Relaxed surfaces of InCd3Cr8Se3S12As (Pm)

Miller indices refer to the conventional cell with roughly a = 7.4 Å, b = 7.4 Å, c = 10.4 Å, beta = 90.1°. A slab's termination, or an adsorbate's site, needn't be the most stable one. Unless it was free, the lattice is the bulk crystal's, which may come from another functional.

A (001) slab (2 As, 6 Cd, 16 Cr, 2 In, 24 S and 6 Se atoms, net moment 48 μB), relaxed in r2SCAN with the first 26 atoms held:
56
Lattice="7.3657 0 0 0 14.7282 0 0 0 24.7911" pbc="T T F"
S 1.594 0.014 11.013
S 5.772 0.014 11.013
S 1.594 7.378 11.013
S 5.772 7.378 11.013
Cr 0 1.854 11.224
Cr 0 5.544 11.197
Cr 0 9.218 11.224
Cr 0 12.908 11.197
S 1.588 3.689 11.406
S 5.777 3.689 11.406
S 1.588 11.053 11.406
S 5.777 11.053 11.406
Cd 3.683 7.192 12.377
Cd 3.683 14.556 12.377
S 0 2.095 13.695
As 0 5.339 13.682
S 0 9.459 13.695
As 0 12.703 13.682
Cr 1.857 3.679 13.825
Cr 5.509 3.679 13.825
Cr 1.857 11.043 13.825
Cr 5.509 11.043 13.825
Se 3.683 1.913 13.926
S 3.683 5.249 13.947
Se 3.683 9.277 13.926
S 3.683 12.613 13.947
Se 0 13.628 7.729
Cd 0 11.259 8.235
Se 3.683 5.796 8.287
S 3.683 8.964 8.443
Se 3.683 13.24 8.354
S 3.683 1.678 8.557
Se 0 5.725 8.621
Cr 1.871 0.245 8.746
Cr 5.495 0.245 8.746
Cr 1.89 7.412 8.741
Cr 5.476 7.412 8.741
S 0 8.969 8.763
S 0 1.813 8.852
Cd 3.683 11.066 9.83
Cd 3.683 3.765 9.9
In 0 0.031 15.241
In 0 7.492 15.215
Cr 3.683 5.609 16.209
Cr 3.683 12.799 16.22
Cr 3.683 1.669 16.315
Cr 3.683 9.279 16.31
S 2.084 11.037 16.256
S 5.282 11.037 16.256
S 2.212 3.687 16.383
S 5.154 3.687 16.383
Cd 0 4.58 16.391
S 2.101 7.367 16.62
S 5.265 7.367 16.62
S 2.119 14.69 16.621
S 5.246 14.69 16.621

A (001) slab (1 As, 3 Cd, 8 Cr, 1 In, 12 S and 3 Se atoms, net moment 24 μB), relaxed in r2SCAN with the first 13 atoms held:
28
Lattice="7.3641 0 0 0 7.3657 0 0 0 23.5402" pbc="T T F"
As 2.025 0 10.837
S 5.269 0 10.85
Cr 3.685 1.857 10.979
Cr 3.685 5.509 10.979
S 2.116 3.683 11.102
Se 5.451 3.683 11.081
In 7.324 0 12.282
S 3.679 2.1 13.39
S 3.679 5.265 13.39
Cr 1.842 3.683 13.513
Cr 5.491 3.683 13.592
S 7.315 2.064 13.738
S 7.315 5.302 13.738
S 7.229 1.58 8.074
S 7.229 5.785 8.074
Cd 4.952 3.683 8.162
Cr 1.672 0 8.402
Cr 5.496 0 8.548
S 3.657 1.57 8.458
S 3.657 5.796 8.458
Cd 0.288 3.683 9.47
Cd 3.643 0 15.033
Cr 7.245 1.85 16.011
Se 1.649 3.683 16.042
S 5.673 3.683 15.972
Cr 7.245 5.516 16.011
S 5.783 0 16.3
Se 1.508 0 16.493

A (010) slab (2 As, 6 Cd, 16 Cr, 2 In, 24 S and 6 Se atoms, net moment 48 μB), relaxed in r2SCAN with the first 28 atoms held:
56
Lattice="7.3641 0 0 0.0187 10.4111 0 0 0 27.5289" pbc="T T F"
As 2.044 1.438 10.873
S 5.288 1.425 10.873
Cr 1.839 3.923 10.873
Cr 5.529 3.896 10.873
S 5.73 6.336 10.873
Se 1.664 6.466 10.873
Cd 3.796 7.93 10.873
In 7.361 10.404 10.873
S 3.694 3.715 12.461
S 7.368 4.107 12.467
Cr 3.704 1.296 12.73
Cr 7.317 6.51 12.706
S 7.352 8.948 12.936
S 3.716 9.296 12.973
S 2.134 1.173 14.556
Se 5.47 1.194 14.556
Cd 0.191 2.743 14.556
Cd 3.799 5.085 14.556
Se 1.676 6.641 14.556
S 5.742 6.66 14.556
Cr 5.529 9.094 14.556
Cr 1.879 9.173 14.556
S 3.716 9.296 16.138
S 7.352 8.948 16.175
Cr 3.704 1.296 16.382
Cr 7.317 6.51 16.405
S 7.368 4.107 16.645
S 3.694 3.715 16.65
Se 5.292 1.074 6.882
Se 1.518 6.765 6.976
S 2.094 1.043 7.153
S 5.706 6.776 7.172
Cr 5.499 9.088 7.436
Cr 1.818 9.172 7.524
Cd 0.028 2.165 7.737
Cd 3.634 5.69 7.807
S 3.713 9.337 8.828
Cr 3.688 1.304 8.924
S 7.296 8.914 8.865
Cr 7.291 6.502 8.96
S 3.689 3.719 9.278
S 7.359 4.097 9.266
As 1.806 1.407 18.023
S 5.602 6.363 18.134
S 5.308 1.451 18.205
Se 1.77 6.477 18.215
Cr 1.846 3.915 18.305
Cr 5.521 3.922 18.263
In 7.263 10.138 18.455
Cd 3.816 8.293 18.574
Cr 3.515 1.459 19.633
Cr 7.251 6.482 19.71
S 3.71 3.731 19.891
S 7.342 4.14 19.857
S 7.072 8.657 20.336
S 3.533 9.878 20.477

A (100) slab (2 As, 6 Cd, 16 Cr, 2 In, 24 S and 6 Se atoms, net moment 48 μB), relaxed in r2SCAN with the first 27 atoms held:
56
Lattice="7.3657 0 0 0 10.4111 0 0 0 27.6124" pbc="T T F"
Se 3.683 3.754 10.932
Se 0 3.929 10.922
Cr 3.683 1.222 11.132
Cr 0 6.472 11.101
As 0 8.957 11.31
S 3.683 9.221 11.401
S 2.1 1.095 12.969
S 5.265 1.095 12.969
S 1.588 6.677 12.956
S 5.777 6.677 12.956
Cr 1.857 9.096 12.97
Cr 5.509 9.096 12.97
Cd 0 2.461 13.05
Cd 3.683 5.306 13.058
S 0 8.963 14.554
Se 3.683 9.194 14.737
Cr 3.683 1.294 14.781
Cr 0 6.492 14.791
S 3.683 3.727 14.999
S 0 4.052 14.987
S 2.064 1.437 16.605
S 5.302 1.437 16.605
Cr 1.833 3.874 16.574
Cr 5.532 3.874 16.574
S 1.594 6.278 16.63
S 5.772 6.278 16.63
In 0 10.392 16.611
Se 3.683 9.547 7.021
S 0 8.652 7.109
S 3.683 3.691 7.596
S 0 4.142 7.598
Cr 3.683 1.366 7.785
Cr 0 6.483 7.823
In 0 10.129 9.037
Cd 3.683 8.025 9.099
Cr 1.836 3.891 9.177
Cr 5.529 3.891 9.177
S 1.978 1.426 9.315
S 5.388 1.426 9.315
S 1.696 6.318 9.352
S 5.67 6.318 9.352
Cd 3.683 7.573 16.703
Se 3.683 3.718 18.318
Se 0 3.916 18.318
Cr 0 6.457 18.536
Cr 3.683 1.19 18.56
As 0 8.907 18.64
S 3.683 9.203 18.644
Cd 0 1.803 19.786
Cd 3.683 5.774 19.864
Cr 1.909 9.063 20.088
Cr 5.457 9.063 20.088
S 2.16 0.951 20.415
S 5.206 0.951 20.415
S 1.557 6.774 20.391
S 5.809 6.774 20.391
